Relaxed surfaces of TaVMo (Imma)

Miller indices refer to the conventional cell with roughly a = 5.1 Å, b = 5.2 Å, c = 7.2 Å. A slab's termination, or an adsorbate's site, needn't be the most stable one. Unless it was free, the lattice is the bulk crystal's, which may come from another functional.

A (101) slab (8 Mo, 8 Ta and 8 V atoms), relaxed in r2SCAN with the first 8 atoms held:
24
Lattice="5.1279 0 0 -2.5489 4.4496 0 0 0 30.0808" pbc="T T F"
Ta 1.277 3.718 13.206
Mo 3.837 2.234 13.731
Ta 1.268 0.751 14.256
V 3.826 0.755 15.825
V -0.012 2.979 15.825
Mo 2.552 2.979 15.825
Ta 1.256 0.758 17.393
Mo 1.267 3.724 17.918
Mo 0.067 4.419 7.418
V 1.268 2.273 7.601
V 2.527 4.444 7.601
Ta 3.84 2.232 8.993
Mo 1.29 0.738 9.544
Ta 1.279 3.717 10.067
Mo -0.011 1.493 11.639
V 2.557 1.493 11.626
V -1.284 3.713 11.626
Ta 3.824 2.242 18.46
Mo 2.518 0.027 19.998
V 5.093 0.028 20.002
V 1.248 2.242 20.002
Ta 3.812 2.249 21.479
Mo 1.188 0.798 22.21
Ta 1.265 3.725 22.369

A (011) slab (8 Mo, 8 Ta and 8 V atoms), relaxed in r2SCAN with the first 8 atoms held:
24
Lattice="5.1279 0 0 2.5578 4.4444 0 0 0 30.0951" pbc="T T F"
V 0 0 12.165
Ta 5.128 2.965 12.687
V 1.29 0.746 14.261
Mo 3.853 0.746 14.261
Mo 2.568 2.968 14.261
Ta 5.137 2.97 15.834
V 2.579 1.491 16.357
Ta 0.021 0.012 16.879
Ta 7.606 4.398 7.679
V 5.145 2.975 7.936
Ta 2.547 1.473 8.575
Mo 5.118 1.481 10.085
Mo 3.837 3.697 10.085
V 6.395 3.698 10.082
Ta 2.559 1.48 11.637
Mo 2.593 0.02 18.459
Mo 1.311 2.237 18.459
V 3.869 2.237 18.462
Ta 0.038 0.022 20.045
V 5.153 2.98 20.54
Ta 2.608 1.508 21.111
V 6.469 3.741 22.491
Mo 5.174 1.477 22.603
Mo 3.861 3.748 22.603

A (103) slab (20 Mo, 20 Ta and 20 V atoms), relaxed in r2SCAN:
60
Lattice="8.8889 0 0 2.9756 9.8461 0 0 0 25.8166" pbc="T T F"
Mo 6.67 2.037 7.609
Mo 8.838 1.361 8.456
Ta 2.162 3.393 8.52
Ta 3.645 8.278 8.499
V 4.505 1.346 8.611
V 5.249 3.78 8.609
Mo 10.165 6.363 8.593
V 6.068 6.553 8.557
V 6.627 8.399 8.572
Ta 8.188 4.117 9
Ta 9.739 9.291 8.992
Mo 2.186 0.661 9.51
Mo 3.704 5.618 9.54
Ta 6.679 2.015 10.525
Ta 8.205 6.918 10.472
Mo 5.932 4.945 10.698
V 10.374 4.926 10.723
V 11.11 7.378 10.711
Mo 7.401 9.828 10.679
V 0.014 0.024 10.758
V 0.738 2.442 10.762
Ta 3.721 2.908 10.967
Ta 5.17 7.836 11.005
Mo 8.158 4.255 11.858
Mo 9.649 9.169 11.861
Ta 2.23 0.668 12.612
Ta 3.708 5.596 12.611
V 5.192 1.117 12.908
Mo 1.499 3.586 12.906
V 5.934 3.577 12.939
V 6.68 6.04 12.908
Mo 2.972 8.495 12.91
V 7.425 8.503 12.877
Ta 8.154 1.566 13.204
Ta 9.652 6.485 13.205
Mo 3.711 2.911 13.956
Mo 5.202 7.826 13.958
Ta 8.19 4.245 14.812
Ta 9.638 9.173 14.85
V 1.481 2.21 15.058
Mo 5.959 2.253 15.137
V 2.25 4.703 15.106
Mo 7.428 7.136 15.119
V 2.985 7.154 15.093
V 3.732 9.639 15.054
Ta 3.705 0.219 15.291
Ta 5.155 5.163 15.344
Mo 8.198 1.574 16.306
Mo 9.655 6.463 16.276
Ta 3.62 2.79 16.824
Ta 5.172 7.964 16.816
V 5.879 0.889 17.206
V 6.732 3.682 17.245
Mo 3.194 5.717 17.223
V 8.11 8.3 17.207
Ta 9.714 3.802 17.318
V 7.291 5.528 17.26
Ta 11.198 8.687 17.297
Mo 1.546 0.874 17.361
Mo 3.714 0.197 18.208

A (121) slab (20 Mo, 20 Ta and 20 V atoms), relaxed in r2SCAN:
60
Lattice="5.1279 0 0 -0.0546 17.0056 0 0 0 25.8563" pbc="T T F"
Mo 2.565 15.318 7.63
Mo 1.27 0.388 8.511
Ta 2.506 3.281 8.499
Mo 3.934 8.794 8.504
Ta 5.068 11.552 8.504
V 2.517 13.254 8.533
V 3.757 0.337 8.595
V 0.059 4.906 8.56
V 1.078 8.782 8.679
Ta 5.055 14.672 8.924
Ta 2.527 6.179 9.073
Mo 0.008 2.346 9.526
Mo 2.536 10.809 9.541
Ta 5.102 6.945 10.504
Ta 2.508 15.473 10.476
V 0 0.004 10.698
V 2.536 8.52 10.703
V 3.799 12.754 10.736
V 1.27 4.272 10.766
Mo 3.868 4.254 10.757
Mo 1.252 12.742 10.753
Ta 2.545 1.546 10.97
Ta 5.081 10.04 11.028
Mo -0.047 14.681 11.837
Mo 2.55 6.188 11.899
Ta -0.002 2.322 12.621
Ta 2.536 10.827 12.638
V 2.558 3.867 12.928
Mo 1.261 8.124 12.949
V 3.826 8.117 12.946
V -0.033 12.37 12.928
V 1.235 16.622 12.91
Mo 3.8 16.615 12.908
Ta -0.01 5.411 13.235
Ta 2.525 13.912 13.218
Mo 2.565 1.545 13.957
Mo -0.02 10.058 14.019
Ta -0.02 14.699 14.829
Ta 2.571 6.188 14.887
Mo 1.247 3.48 15.1
V 3.846 3.462 15.09
V 1.262 11.985 15.12
Mo 3.81 11.997 15.103
V -0.012 7.73 15.159
V 2.525 16.219 15.153
Ta 0.014 0.788 15.353
Ta 2.553 9.266 15.38
Mo 5.108 5.387 16.33
Mo 2.526 13.93 16.316
Ta 2.589 1.554 16.784
Ta 0.006 10.067 16.932
V 3.983 15.957 17.178
V 5.057 2.828 17.297
Mo 3.845 7.346 17.346
V 1.359 7.397 17.261
V 2.544 11.485 17.324
Ta 2.609 4.453 17.357
Ta -0.007 13.187 17.353
Mo 1.127 15.945 17.352
Mo 2.496 9.421 18.226

A (211) slab (20 Mo, 20 Ta and 20 V atoms), relaxed in r2SCAN:
60
Lattice="8.8783 0 0 2.9199 9.8314 0 0 0 25.846" pbc="T T F"
V 7.312 1.801 7.666
Mo 5.239 2.417 8.425
Ta 3.022 0.413 8.509
Mo 0.742 2.439 8.488
Ta 4.44 5.419 8.509
Mo 2.159 7.242 8.52
V 10.351 5.115 8.615
Mo 6.747 7.249 8.563
V 8.84 0.086 8.671
Ta 7.295 4.383 8.993
Ta 8.826 9.529 9.001
V 2.967 3.095 9.536
V 4.411 8.017 9.592
Ta 7.388 1.805 10.526
Ta 8.826 6.709 10.465
Mo 9.62 3.805 10.695
V 5.908 6.248 10.738
Mo 6.63 8.696 10.75
Mo 11.068 8.704 10.722
V 4.453 1.356 10.76
Mo 5.146 3.784 10.771
Ta 1.487 0.902 11
Ta 2.956 5.815 11.014
V 7.385 4.471 11.864
V 8.851 9.393 11.853
Ta 2.946 3.126 12.628
Ta 4.413 8.04 12.639
Mo 3.701 0.212 12.915
Mo 8.147 0.221 12.945
V 8.878 2.681 12.923
Mo 9.61 5.141 12.901
Mo 5.177 5.15 12.931
V 10.338 7.597 12.923
Ta 5.932 2.236 13.218
Ta 7.385 7.154 13.207
V 1.493 0.891 13.982
V 2.947 5.8 13.993
Ta 7.391 4.46 14.846
Ta 8.842 9.378 14.832
Mo 3.732 1.578 15.075
V 4.425 4.006 15.086
Mo 5.168 6.497 15.096
Mo 9.609 6.49 15.124
V 5.891 8.946 15.108
Mo 8.136 1.557 15.151
Ta 1.49 3.557 15.32
Ta 2.972 8.484 15.381
V 5.911 2.267 16.31
V 7.387 7.176 16.254
Ta 2.972 5.665 16.845
Ta 1.583 0.979 16.853
V 7.405 0.247 17.231
V 8.916 5.276 17.175
Ta 5.856 4.949 17.337
Mo 5.051 7.944 17.283
Mo 9.639 7.951 17.326
Ta 7.358 9.775 17.337
Mo 3.639 2.945 17.421
Mo 8.136 2.923 17.358
V 1.566 3.561 18.18

A (001) slab (16 Mo, 16 Ta and 16 V atoms), relaxed in r2SCAN:
48
Lattice="5.1429 0 0 0 10.2681 0 0 0 29.374" pbc="T T F"
V 0.365 0 7.575
V 2.206 0 7.575
Ta 1.286 2.479 8.602
Ta 1.286 7.789 8.602
Mo 3.857 1.311 9.219
Mo 3.857 3.89 9.178
Mo 3.857 6.378 9.178
Mo 3.857 8.957 9.219
Ta 1.286 5.134 10.167
Ta 1.286 0 10.29
V 2.579 2.572 11.077
V 5.136 2.572 11.077
V 2.579 7.696 11.077
V 5.136 7.696 11.077
Ta 3.857 5.134 11.928
Ta 3.857 0 11.991
Mo 1.286 1.293 12.908
Mo 1.286 3.855 12.863
Mo 1.286 6.413 12.863
Mo 1.286 8.975 12.908
Ta 3.857 2.569 13.78
Ta 3.857 7.699 13.78
V 2.579 0 14.703
V 5.135 0 14.703
V 0.008 5.134 14.671
V 2.564 5.134 14.671
Ta 1.286 2.565 15.594
Ta 1.286 7.703 15.594
Mo 3.857 1.279 16.511
Mo 3.857 3.841 16.466
Mo 3.857 6.427 16.466
Mo 3.857 8.989 16.511
Ta 1.286 0 17.446
Ta 1.286 5.134 17.383
V 0.007 2.562 18.297
V 2.564 2.562 18.297
V 0.007 7.706 18.297
V 2.564 7.706 18.297
Ta 3.857 5.134 19.084
Ta 3.857 0 19.207
Mo 1.286 1.244 20.196
Mo 1.286 3.823 20.155
Mo 1.286 6.445 20.155
Mo 1.286 9.024 20.196
Ta 3.857 2.655 20.772
Ta 3.857 7.613 20.772
V 2.936 5.134 21.799
V 4.778 5.134 21.799

A (110) slab (8 Mo, 8 Ta and 8 V atoms), relaxed in r2SCAN with the first 9 atoms held:
24
Lattice="5.1279 0 0 0.0212 5.1279 0 0 0 28.5255" pbc="T T F"
Mo 0.015 2.568 11.992
V 2.579 2.568 11.992
Ta 1.29 0.004 12.9
Mo 3.858 1.289 13.809
V 3.869 3.853 13.809
Ta 1.298 2.574 14.717
V 0.009 0.009 15.625
Mo 2.573 0.009 15.625
Ta 3.869 2.572 16.534
Ta 1.297 2.475 7.802
Mo 2.633 0.039 8.29
V 5.106 0.005 8.429
Ta 3.847 2.523 9.312
V 1.297 1.264 10.209
Mo 1.314 3.847 10.18
Ta 3.848 0.005 11.063
Mo 1.309 3.861 17.443
V 1.295 1.296 17.454
Ta 3.856 0.029 18.306
Mo 0.059 2.576 19.331
V 2.599 2.588 19.296
Ta 1.323 0.052 20.046
V 3.921 4.099 20.95
Mo 3.801 1.021 21.058

A (100) slab (10 Mo, 10 Ta and 10 V atoms), relaxed in r2SCAN with the first 12 atoms held:
30
Lattice="5.1429 0 0 0 7.237 0 0 0 26.4516" pbc="T T F"
Ta 1.286 0.907 11.301
V 0 3.618 11.301
V 2.571 3.618 11.301
Ta 3.857 6.33 11.301
Mo 3.857 1.809 12.584
Mo 1.286 5.428 12.584
V 0 0 13.868
V 2.571 0 13.868
Ta 1.286 2.711 13.868
Ta 3.857 4.526 13.868
Mo 3.857 1.809 15.151
Mo 1.286 5.428 15.151
Mo 3.857 2.082 7.591
Mo 1.286 5.155 7.591
V 0 0 8.654
V 2.571 0 8.654
Ta 1.286 2.727 8.833
Ta 3.857 4.51 8.833
Mo 3.857 1.783 10.004
Mo 1.286 5.454 10.004
V 0 3.618 16.427
V 2.571 3.618 16.427
Ta 1.286 0.901 16.457
Ta 3.857 6.336 16.457
Mo 3.857 1.796 17.824
Mo 1.286 5.441 17.824
Ta 1.286 2.718 18.774
Ta 3.857 4.519 18.774
V 0 0 18.922
V 2.571 0 18.922

A (010) slab (10 Mo, 10 Ta and 10 V atoms), relaxed in r2SCAN with the first 12 atoms held:
30
Lattice="5.134 0 0 0 7.237 0 0 0 26.4716" pbc="T T F"
V 0 0 11.307
V 2.567 3.618 11.307
Ta 2.567 0.907 12.593
Ta 0 2.711 12.593
Mo 1.284 5.428 12.593
Mo 3.851 5.428 12.593
V 0 0 13.879
V 2.567 3.618 13.879
Mo 1.284 1.809 15.164
Mo 3.851 1.809 15.164
Ta 0 4.526 15.164
Ta 2.567 6.33 15.164
Mo 1.284 5.428 7.435
Mo 3.851 5.428 7.435
Ta 2.567 0.864 7.67
Ta 0 2.754 7.67
V 2.567 3.638 8.692
V 0 7.217 8.692
Mo 1.284 1.809 10.049
Mo 3.851 1.809 10.049
Ta 0 4.558 10.001
Ta 2.567 6.297 10.001
V 2.567 3.638 16.496
V 0 7.218 16.496
Ta 2.567 0.895 17.633
Ta 0 2.724 17.633
Mo 1.284 5.428 17.823
Mo 3.851 5.428 17.823
V 0 0.335 18.852
V 2.567 3.284 18.852

A (013) slab (20 Mo, 20 Ta and 20 V atoms), relaxed in r2SCAN:
60
Lattice="8.8992 0 0 -2.9619 9.8316 0 0 0 25.82" pbc="T T F"
V 2.133 0.633 7.655
Mo 4.434 0.009 8.517
V 0.153 0.053 8.512
Ta 6.75 2.055 8.481
Mo 3.68 2.454 8.526
Mo 2.863 4.957 8.538
Ta 5.083 6.877 8.511
Mo 2.204 7.308 8.534
V -1.322 4.884 8.604
Ta 0.782 2.808 8.99
Ta -0.752 7.946 8.998
V 5.179 4.226 9.577
V 3.706 9.173 9.553
Ta 0.73 5.582 10.438
Ta 2.239 0.674 10.515
V 2.968 3.584 10.71
Mo 7.419 3.58 10.749
Mo 6.667 6.028 10.708
V 1.488 8.485 10.708
Mo 5.92 8.501 10.742
Mo 8.16 1.098 10.762
Ta 5.179 1.565 10.994
Ta 3.685 6.47 11.012
V 0.739 2.892 11.842
V -0.757 7.822 11.837
Ta 5.178 4.244 12.627
Ta 3.694 9.154 12.612
Mo 2.961 2.24 12.927
V 7.388 2.25 12.918
Mo 2.211 4.688 12.91
Mo 1.461 7.135 12.893
V 5.933 7.125 12.902
Mo 0.73 9.603 12.91
Ta 0.727 0.221 13.208
Ta -0.757 5.131 13.193
V 5.179 1.553 13.983
V 3.682 6.483 13.978
Ta 0.737 2.905 14.808
Ta -0.758 7.81 14.826
V 2.933 0.89 15.112
Mo 7.401 0.874 15.078
Mo 6.654 3.347 15.112
V 1.453 5.791 15.11
Mo 5.902 5.795 15.071
Mo 5.161 8.277 15.059
Ta 2.183 8.701 15.305
Ta 3.691 3.793 15.382
V -0.757 5.149 16.243
V 0.716 0.202 16.268
Ta 5.174 1.429 16.822
Ta 3.639 6.567 16.83
V 5.744 4.491 17.216
Mo 2.218 2.067 17.286
Ta -0.661 2.498 17.309
Mo 1.558 4.418 17.282
Mo 0.741 6.921 17.294
Ta 6.571 7.32 17.339
V 4.269 9.322 17.308
Mo -0.013 9.366 17.303
V 2.288 8.742 18.165

A (112) slab (10 Mo, 10 Ta and 10 V atoms), relaxed in r2SCAN with the first 12 atoms held:
30
Lattice="5.1279 0 0 -0.0089 7.2669 0 0 0 26.4397" pbc="T T F"
Mo 1.296 1.812 11.296
V 3.86 1.812 11.296
Ta 0.012 4.537 11.294
Ta 2.57 6.354 11.298
Mo 2.581 3.627 12.578
V 0.012 7.261 12.578
Ta 2.591 0.901 13.858
Ta 0.021 2.717 13.862
V 1.302 5.442 13.86
Mo 3.866 5.442 13.86
V 2.591 3.624 15.142
Mo 0.023 7.258 15.142
V 0.014 0.326 7.608
Mo 2.558 3.291 7.61
Mo 3.852 5.441 8.606
V 1.27 5.446 8.698
Ta 2.57 0.924 8.824
Ta 0.013 2.747 8.836
V 2.581 3.649 9.967
Mo -0.009 7.239 9.986
Mo 1.32 1.807 16.394
V 3.877 1.811 16.41
Ta 0.037 4.538 16.434
Ta 2.593 6.331 16.451
Mo 2.629 3.641 17.803
V 0.022 7.248 17.757
Ta 2.641 0.872 18.752
Ta 0.052 2.691 18.779
V 1.288 5.411 18.897
Mo 4.018 5.463 19.015

A (031) slab (28 Mo, 28 Ta and 28 V atoms), relaxed in r2SCAN:
84
Lattice="10.2681 0 0 2.567 11.1559 0 0 0 26.5771" pbc="T T F"
V 10.272 0.685 7.715
Ta 2.565 7.259 7.969
Ta 7.702 7.485 8.014
Mo 3.907 9.685 8.277
Mo 11.498 9.681 8.273
Mo 8.974 9.847 8.274
Mo 6.421 9.856 8.276
V 2.514 3.787 8.382
V 7.763 3.76 8.395
Ta 2.48 1.12 9.091
Ta 7.785 1.11 9.092
V 5.111 7.777 9.157
V 10.289 7.775 9.151
Ta 5.143 2.861 9.439
Ta 10.264 2.826 9.476
Mo 3.873 5.545 9.83
Mo 6.414 5.563 9.834
Mo 8.98 5.569 9.83
Mo 11.531 5.551 9.833
V 2.568 11.111 10.019
V 7.7 11.144 9.982
Ta 2.568 8.229 10.617
Ta 7.7 8.299 10.624
V 2.572 3.496 10.751
V 7.697 3.492 10.752
Ta 5.136 9.965 11.026
Ta 10.266 9.964 11.023
V 5.146 7.019 11.559
V 10.254 7.012 11.557
Mo 1.286 1.441 11.712
Mo 3.85 1.446 11.668
Mo 6.42 1.444 11.668
Mo 8.982 1.439 11.712
Ta 5.136 4.117 12.19
Ta 10.266 4.114 12.212
V 2.566 10.54 12.514
V 7.702 10.578 12.531
Ta 2.563 5.866 12.585
Ta 7.703 5.874 12.586
V 2.567 2.928 13.289
V 7.701 2.928 13.289
Mo 3.851 8.506 13.289
Mo 6.422 8.514 13.288
Mo 8.985 8.506 13.289
Mo 11.547 8.499 13.289
V 10.267 6.435 14.046
Ta 5.138 11.147 13.992
Ta 10.266 11.139 13.991
V 5.135 6.473 14.063
Ta 5.136 1.743 14.365
Ta 10.266 1.74 14.387
Mo 1.284 4.41 14.909
Mo 3.848 4.416 14.865
Mo 6.42 4.418 14.865
Mo 8.982 4.412 14.909
V 2.555 9.994 15.018
V 7.715 10.001 15.02
Ta 2.565 7.048 15.551
Ta 7.703 7.049 15.554
V 2.562 2.36 15.826
V 7.705 2.364 15.825
Ta 10.269 8.713 15.953
Ta 5.133 8.784 15.96
V 5.133 5.902 16.558
V 10.269 5.869 16.596
Mo 1.261 0.312 16.747
Mo 3.871 0.305 16.744
Mo 6.423 0.288 16.747
Mo 8.989 0.293 16.743
Ta 5.138 3.03 17.101
Ta 10.259 2.995 17.138
V 2.59 9.235 17.42
V 7.68 9.238 17.426
Ta 2.654 4.736 17.486
Ta 7.617 4.747 17.485
V 2.62 2.07 18.195
V 7.639 2.096 18.182
Mo 8.995 7.166 18.303
Mo 11.548 7.156 18.301
Mo 3.794 7.327 18.301
Mo 6.471 7.332 18.304
Ta 10.267 9.528 18.563
Ta 5.136 9.754 18.608
V 5.13 5.172 18.862
